Relaxed structures from a DFT study of these cases:
- the reaction O-H* + MoO2Cl2 → O-MoO2Cl* + HCl at a full inhibitor layer of butylphosphonic acid (bound by BuPO3H2 + OH* → PC4H10O3* + H2O; 3.4 per nm²), less one molecule per cell, on amorphous SiO2 with 4.1 OH per nm²
- MoO2Cl2 adsorbed on a full inhibitor layer of butylphosphonic acid (bound by BuPO3H2 + OH* → PC4H10O3* + H2O; 3.4 per nm²), less one molecule per cell, on amorphous SiO2 with 4.1 OH per nm²
- the reaction [C4H9O3P]H* + MoO2Cl2 → [C4H9O3P]MoO2Cl* + HCl at a full inhibitor layer of butylphosphonic acid (bound by BuPO3H2 + OH* → PC4H10O3* + H2O; 3.4 per nm²), less one molecule per cell, on amorphous SiO2 with 4.1 OH per nm²
- the reaction O-H* + MoO2Cl2 → O-MoO2Cl* + HCl at a full inhibitor layer of butylphosphonic acid (bound by BuPO3H2 + OH* → PC4H10O3* + H2O; 3.4 per nm²) on amorphous SiO2 with 4.1 OH per nm²
- the reaction [C4H9O3P]H* + MoO2Cl2 → [C4H9O3P]MoO2Cl* + HCl at a full inhibitor layer of butylphosphonic acid (bound by BuPO3H2 + OH* → PC4H10O3* + H2O; 3.4 per nm²) on amorphous SiO2 with 4.1 OH per nm²
- MoO2Cl2 adsorbed on a full inhibitor layer of butylphosphonic acid (bound by BuPO3H2 + OH* → PC4H10O3* + H2O; 3.4 per nm²) on amorphous SiO2 with 4.1 OH per nm²

They can include metastable forms and reference structures, such as a clean host or a free molecule. Learned potentials proposed many of the starting structures, and made any amorphous part.

A slab (C16H48O68P4Si29), relaxed in r2SCAN+rVV10 with the first 34 atoms held:
165
Lattice="12.0481 0 0 -0.1842 12.0409 0 0 0 30" pbc="T T F"
H 6.495 8.504 6
H 1.397 2.37 6.221
H 5.891 4.253 6.189
H 11.44 11.547 6.236
O 0.269 11.591 6.618
O 0.771 2.226 6.933
O 8.161 3.645 7.092
H 10.633 4.226 7.212
Si 6.606 3.958 7.436
Si 6.571 8.685 7.449
Si 0.771 0.764 7.654
O 7.192 10.182 7.744
H 2.94 4.14 7.884
Si 9.444 3.98 8.027
O 5.941 2.668 8.148
O 7.549 7.546 8.092
O 5.076 8.57 8.086
O 2.237 0.405 8.21
O 6.488 5.182 8.481
O 9.145 0.083 8.704
O 11.695 0.874 8.784
O 9.067 5.368 8.81
O 3.884 10.753 8.875
O 9.703 2.679 8.951
Si 7.654 6.183 8.968
Si 7.948 10.878 9.001
Si 3.326 0.06 9.346
Si 10.2 1.178 9.301
Si 4.285 9.267 9.312
O 8.806 9.659 9.647
O 2.968 8.441 9.835
O 6.863 11.426 10.101
O 5.329 9.28 10.562
O 2.308 11.819 10.685
Si 3.007 4.295 9.328
O 3.006 5.892 9.459
O 4.471 1.164 9.658
Si 5.359 2.517 9.663
O 4.377 3.748 9.985
O 1.796 3.594 10.147
O 7.315 6.457 10.524
Si 2.844 7.02 10.569
O 6.531 2.632 10.787
O 10.344 1.104 10.902
Si 9.176 9.483 11.222
O 1.406 6.801 11.281
O 11.724 3.292 11.546
O 10.657 10.019 11.493
O 4.127 7.032 11.576
Si 1.293 3.319 11.666
Si 7.086 11.499 11.71
O 9.033 3.177 11.772
O 8.991 7.974 11.755
Si 10.451 2.375 11.918
Si 4.957 8.401 11.91
O 7.947 0.87 12.039
Si 7.595 2.444 11.994
Si 7.674 7.059 11.971
Si 1.996 0.295 12.131
O 8.145 10.356 12.107
O 1.95 1.925 12.208
O 0.31 11.818 12.339
O 6.372 7.895 12.544
O 1.701 4.58 12.631
Si 1.178 6.12 12.742
O 5.842 11.336 12.73
Si 11.418 10.605 12.789
O 3.985 9.252 12.872
O 7.991 5.925 13.058
O 11.7 6.145 13.313
O 0.248 9.356 13.312
O 2.73 11.613 13.257
O 10.762 1.812 13.39
O 7.054 2.783 13.484
O 1.929 7.182 13.732
H 5.536 6.581 13.828
O 10.37 11.232 13.883
Si 3.353 10.285 13.956
Si 1.133 8.477 14.346
Si 5.931 11.318 14.39
Si 10.286 0.711 14.452
O 5.09 5.992 14.457
O 9.183 4.157 14.603
Si 8.548 5.624 14.552
H 7.99 10.435 14.621
O 8.732 0.982 14.759
Si 7.379 1.885 14.814
O 6.2 0.789 14.921
Si 11.307 6.479 14.869
O 2.263 9.501 14.879
O 7.082 10.316 14.913
O 4.538 10.726 14.94
O 9.713 6.702 14.968
O 0.046 7.83 15.371
H 9.54 3.939 15.524
O 7.335 5.891 15.613
O 11.173 0.906 15.794
O 11.865 5.252 15.778
P 5.773 5.938 15.886
H 5.793 8.32 16.025
O 7.368 2.806 16.144
H 3.399 7.499 16.418
H 11.41 10.236 16.438
O 5.243 4.803 16.655
C 5.533 7.505 16.71
H 0.845 11.136 16.766
O 10.095 3.885 16.97
P 11.429 4.527 17.132
C 4.104 7.642 17.244
H 3.961 9.79 17.185
C -0.132 10.864 17.179
P 11.143 0.332 17.287
H 5.108 3.224 17.317
O 0.543 3.563 17.446
H 6.262 7.539 17.525
O 9.521 11.878 17.571
O 5.456 2.385 17.71
P 7.022 2.44 17.66
H 8.914 0.458 17.789
H 0.212 2.626 17.753
H 7.728 4.684 17.913
C 3.835 8.987 17.915
H 3.918 6.828 17.952
O 7.619 1.148 18.076
H 10.67 6.562 18.062
O 11.704 1.357 18.204
H 2.783 9.005 18.215
C 11.445 5.842 18.35
H 0.36 6.355 18.266
H 0.452 9.113 18.252
C 0.04 10.1 18.495
C 7.579 3.858 18.611
H 5.763 9.37 18.853
H 11.106 9.917 18.946
H 8.567 3.59 18.989
H 1.896 11.054 19.003
C 4.713 9.258 19.13
H 5.647 4.486 19.33
C 0.954 10.795 19.499
H 4.417 10.185 19.625
C 6.637 4.271 19.74
H 7.291 6.316 19.745
H 10.292 4.775 19.83
C 11.221 5.35 19.779
H 0.507 11.742 19.806
H 4.64 8.448 19.861
H -0.022 4.663 20.054
H 6.51 3.447 20.449
H 1.734 8.995 20.429
C 7.155 5.505 20.471
H 10.332 7.168 20.502
H 0.024 7.104 20.678
C 1.236 9.926 20.715
C 11.161 6.504 20.773
H 8.149 5.297 20.882
H 5.227 6.184 21.188
H 0.31 9.66 21.231
H 1.881 10.438 21.43
C 6.221 5.96 21.583
H 6.593 6.858 22.078
C 11.002 6.035 22.211
H 6.106 5.182 22.34
H 10.085 5.456 22.339
H 11.837 5.396 22.508
H 10.963 6.878 22.902

A slab (C16Cl2H48MoO70P4Si29), relaxed in r2SCAN+rVV10 with the first 34 atoms held:
170
Lattice="12.0481 0 0 -0.1842 12.0409 0 0 0 30" pbc="T T F"
H 6.495 8.504 6
H 1.397 2.37 6.221
H 5.891 4.253 6.189
H 11.44 11.547 6.236
O 0.269 11.591 6.618
O 0.771 2.226 6.933
O 8.161 3.645 7.092
H 10.633 4.226 7.212
Si 6.606 3.958 7.436
Si 6.571 8.685 7.449
Si 0.771 0.764 7.654
O 7.192 10.182 7.744
H 2.94 4.14 7.884
Si 9.444 3.98 8.027
O 5.941 2.668 8.148
O 7.549 7.546 8.092
O 5.076 8.57 8.086
O 2.237 0.405 8.21
O 6.488 5.182 8.481
O 9.145 0.083 8.704
O 11.695 0.874 8.784
O 9.067 5.368 8.81
O 3.884 10.753 8.875
O 9.703 2.679 8.951
Si 7.654 6.183 8.968
Si 7.948 10.878 9.001
Si 3.326 0.06 9.346
Si 10.2 1.178 9.301
Si 4.285 9.267 9.312
O 8.806 9.659 9.647
O 2.968 8.441 9.835
O 6.863 11.426 10.101
O 5.329 9.28 10.562
O 2.308 11.819 10.685
Si 3.008 4.297 9.33
O 3.01 5.894 9.468
O 4.47 1.163 9.658
Si 5.359 2.515 9.664
O 4.377 3.746 9.986
O 1.794 3.603 10.148
O 7.305 6.457 10.52
Si 2.841 7.024 10.576
O 6.526 2.622 10.796
O 10.336 1.102 10.902
Si 9.182 9.473 11.218
O 1.402 6.806 11.287
O 11.714 3.291 11.537
O 10.665 10.008 11.479
O 4.121 7.041 11.588
Si 1.282 3.324 11.665
O 8.997 7.96 11.744
Si 7.095 11.482 11.716
O 9.025 3.17 11.784
Si 10.447 2.37 11.918
Si 4.958 8.408 11.914
Si 7.592 2.431 12.002
Si 7.673 7.059 11.965
Si 1.989 0.302 12.124
O 7.943 0.858 12.058
O 8.151 10.342 12.09
O 1.946 1.932 12.204
O 0.302 11.827 12.314
O 6.37 7.888 12.543
O 1.678 4.585 12.636
Si 1.159 6.126 12.746
O 5.855 11.312 12.747
Si 11.421 10.606 12.771
O 3.991 9.26 12.883
O 7.983 5.906 13.039
O 11.678 6.164 13.31
O 0.272 9.365 13.282
O 2.718 11.62 13.255
O 10.763 1.812 13.389
O 7.053 2.762 13.499
H 5.457 6.449 13.704
O 1.914 7.179 13.745
O 10.389 11.232 13.87
Si 3.345 10.298 13.956
Si 1.124 8.488 14.34
Si 10.308 0.697 14.449
O 5.052 5.854 14.352
Si 5.939 11.297 14.4
Si 8.516 5.639 14.545
O 9.143 4.17 14.651
O 8.777 1.02 14.815
Si 7.403 1.869 14.821
O 7.139 10.304 14.79
Si 11.271 6.514 14.86
O 2.258 9.504 14.879
O 4.518 10.756 14.947
O 6.244 0.758 14.964
O 9.674 6.724 14.95
O 0.014 7.863 15.355
H 9.532 3.951 15.555
O 7.271 5.923 15.573
H 7.505 10.198 15.676
O 11.246 0.879 15.762
O 11.811 5.291 15.78
P 5.701 5.909 15.793
H 5.511 8.285 15.84
O 7.341 2.805 16.155
H 3.208 7.324 16.405
H 11.235 10.221 16.538
O 5.21 4.776 16.595
C 5.355 7.479 16.566
H 0.791 10.939 16.737
O 10.154 3.809 16.994
P 11.431 4.566 17.149
H 3.637 9.655 17.133
C 3.953 7.523 17.182
C 11.859 10.817 17.211
P 11.316 0.411 17.277
H 5.019 3.285 17.268
H 6.122 7.605 17.336
Cl 8.707 8.802 17.253
O 0.625 3.718 17.481
P 6.929 2.558 17.649
O 9.826 0.247 17.703
O 5.38 2.459 17.697
H 0.412 2.731 17.721
H 7.746 4.744 17.838
H 3.869 6.704 17.904
C 3.643 8.85 17.871
H 10.514 6.557 18.041
O 7.503 1.237 18.116
O 0.062 1.374 18.074
C 11.335 5.895 18.343
H 0.214 6.474 18.26
H 2.623 8.789 18.264
H 8.52 9.558 18.333
H 0.291 9.085 18.354
C 7.525 3.967 18.572
H 5.615 9.384 18.641
C -0.038 10.11 18.563
H 8.491 3.678 18.997
C 4.6 9.198 19.004
H 11.032 10.014 19.047
H 1.884 10.978 18.988
H 5.595 4.696 19.201
Mo 8.796 0.271 19.407
H 7.223 6.534 19.511
H 4.278 10.102 19.525
O 8.345 10.627 19.523
C 0.946 10.778 19.519
C 6.571 4.489 19.647
H 4.655 8.392 19.741
H 10.251 4.764 19.831
C 11.135 5.409 19.778
H 0.558 11.753 19.82
H -0.063 4.786 20.073
O 10.148 0.638 20.331
C 7.117 5.763 20.284
H 6.416 3.726 20.413
H 10.125 7.185 20.44
H 1.66 8.961 20.473
H 8.125 5.574 20.666
H 11.858 7.216 20.682
C 1.215 9.922 20.747
C 10.977 6.57 20.752
Cl 7.277 1.065 20.978
H 5.207 6.433 21.059
H 0.288 9.716 21.289
C 6.229 6.269 21.41
H 1.898 10.419 21.437
H 6.597 7.211 21.819
H 6.182 5.543 22.225
C 10.789 6.105 22.189
H 9.901 5.475 22.287
H 11.645 5.518 22.525
H 10.673 6.95 22.869

A slab (C16ClH47MoO70P4Si29), relaxed in r2SCAN+rVV10 with the first 34 atoms held:
168
Lattice="12.0481 0 0 -0.1842 12.0409 0 0 0 30" pbc="T T F"
H 6.495 8.504 6
H 1.397 2.37 6.221
H 5.891 4.253 6.189
H 11.44 11.547 6.236
O 0.269 11.591 6.618
O 0.771 2.226 6.933
O 8.161 3.645 7.092
H 10.633 4.226 7.212
Si 6.606 3.958 7.436
Si 6.571 8.685 7.449
Si 0.771 0.764 7.654
O 7.192 10.182 7.744
H 2.94 4.14 7.884
Si 9.444 3.98 8.027
O 5.941 2.668 8.148
O 7.549 7.546 8.092
O 5.076 8.57 8.086
O 2.237 0.405 8.21
O 6.488 5.182 8.481
O 9.145 0.083 8.704
O 11.695 0.874 8.784
O 9.067 5.368 8.81
O 3.884 10.753 8.875
O 9.703 2.679 8.951
Si 7.654 6.183 8.968
Si 7.948 10.878 9.001
Si 3.326 0.06 9.346
Si 10.2 1.178 9.301
Si 4.285 9.267 9.312
O 8.806 9.659 9.647
O 2.968 8.441 9.835
O 6.863 11.426 10.101
O 5.329 9.28 10.562
O 2.308 11.819 10.685
Si 3.009 4.296 9.328
O 3.004 5.893 9.457
O 4.47 1.165 9.659
Si 5.358 2.519 9.662
O 4.379 3.75 9.985
O 1.801 3.59 10.145
O 7.316 6.454 10.528
Si 2.844 7.019 10.57
O 6.534 2.636 10.78
O 10.343 1.106 10.902
Si 9.181 9.48 11.221
O 1.408 6.794 11.285
O 11.728 3.299 11.535
O 10.663 10.01 11.494
O 4.131 7.031 11.572
Si 1.298 3.318 11.665
Si 7.09 11.497 11.708
O 9.035 3.181 11.772
O 8.989 7.972 11.758
Si 10.457 2.381 11.91
Si 4.952 8.402 11.908
O 7.941 0.872 12.038
Si 7.597 2.448 11.986
Si 7.668 7.061 11.976
Si 2.002 0.292 12.134
O 8.157 10.362 12.107
O 1.949 1.922 12.209
O 0.317 11.811 12.342
O 6.379 7.926 12.542
O 1.714 4.575 12.631
Si 1.188 6.115 12.749
O 5.848 11.321 12.728
Si 11.422 10.599 12.792
O 3.98 9.254 12.869
O 7.963 5.941 13.086
O 11.716 6.12 13.336
O 0.248 9.35 13.322
O 2.74 11.615 13.261
O 10.778 1.82 13.379
O 7.051 2.788 13.476
O 1.936 7.184 13.732
O 10.372 11.237 13.879
Si 3.358 10.284 13.962
H 5.691 7.048 14.081
Si 10.3 0.721 14.441
Si 1.14 8.474 14.353
Si 5.938 11.301 14.387
O 9.165 4.165 14.628
Si 8.549 5.64 14.57
H 7.992 10.402 14.552
O 8.745 0.999 14.737
O 5.148 6.51 14.682
Si 7.384 1.875 14.79
O 6.21 0.777 14.905
Si 11.311 6.478 14.884
O 9.718 6.723 14.948
O 2.264 9.505 14.886
O 7.104 10.312 14.909
O 4.548 10.712 14.946
O 0.058 7.824 15.38
H 9.511 3.95 15.556
O 7.378 5.9 15.676
O 11.201 0.922 15.772
O 11.812 5.254 15.828
P 5.859 6.144 16.046
O 7.347 2.775 16.147
H 11.161 10.249 16.511
H 3.906 8.271 16.562
H 6.405 8.396 16.57
O 5.198 4.983 16.668
H 0.666 11.049 16.751
O 10.023 3.91 17.017
C 5.875 7.589 17.088
H 5.03 3.461 17.166
P 11.323 4.615 17.212
C 11.739 10.855 17.217
P 11.121 0.42 17.287
O 9.6 0.235 17.522
O 5.257 2.546 17.512
C 4.457 8.026 17.474
P 6.801 2.418 17.585
O 0.443 3.725 17.67
H 0.175 2.741 17.871
H 10.461 6.695 17.918
H 3.935 7.185 17.943
O 7.17 1.002 17.95
H 6.469 7.335 17.973
H 5.025 10.044 17.975
H 7.722 4.519 18.091
O 11.806 1.387 18.177
C 11.221 6.014 18.321
H 0.132 6.54 18.275
H 0.34 9.132 18.279
C 4.441 9.229 18.417
H 3.411 9.592 18.488
C -0.111 10.099 18.535
C 7.476 3.641 18.694
O 7.878 10.162 18.677
H 10.968 9.873 18.99
H 1.703 11.135 19.049
H 8.432 3.25 19.056
Mo 8.233 11.763 19.06
H 5.627 4.463 19.431
C 0.777 10.82 19.544
C 6.53 4.002 19.843
H 9.97 5.039 19.788
C 10.888 5.634 19.764
H 6.009 8.615 19.8
C 4.958 8.912 19.814
H 0.283 11.735 19.874
O 9.546 11.719 20.117
H 11.684 4.997 20.162
H 7.567 5.836 20.286
H 9.89 7.473 20.264
H 4.38 8.101 20.266
H 6.21 3.097 20.368
H 1.616 9.028 20.444
H 11.618 7.494 20.541
H 4.882 9.783 20.466
C 10.725 6.87 20.641
Cl 6.865 0.232 20.715
C 1.1 9.944 20.746
C 7.194 4.956 20.827
H 8.074 4.466 21.259
H 0.186 9.657 21.272
H 5.378 5.908 21.527
H 1.739 10.468 21.458
C 6.251 5.395 21.937
C 10.501 6.531 22.108
H 9.598 5.931 22.241
H 5.895 4.536 22.509
H 11.34 5.958 22.509
H 6.743 6.079 22.631
H 10.392 7.432 22.713
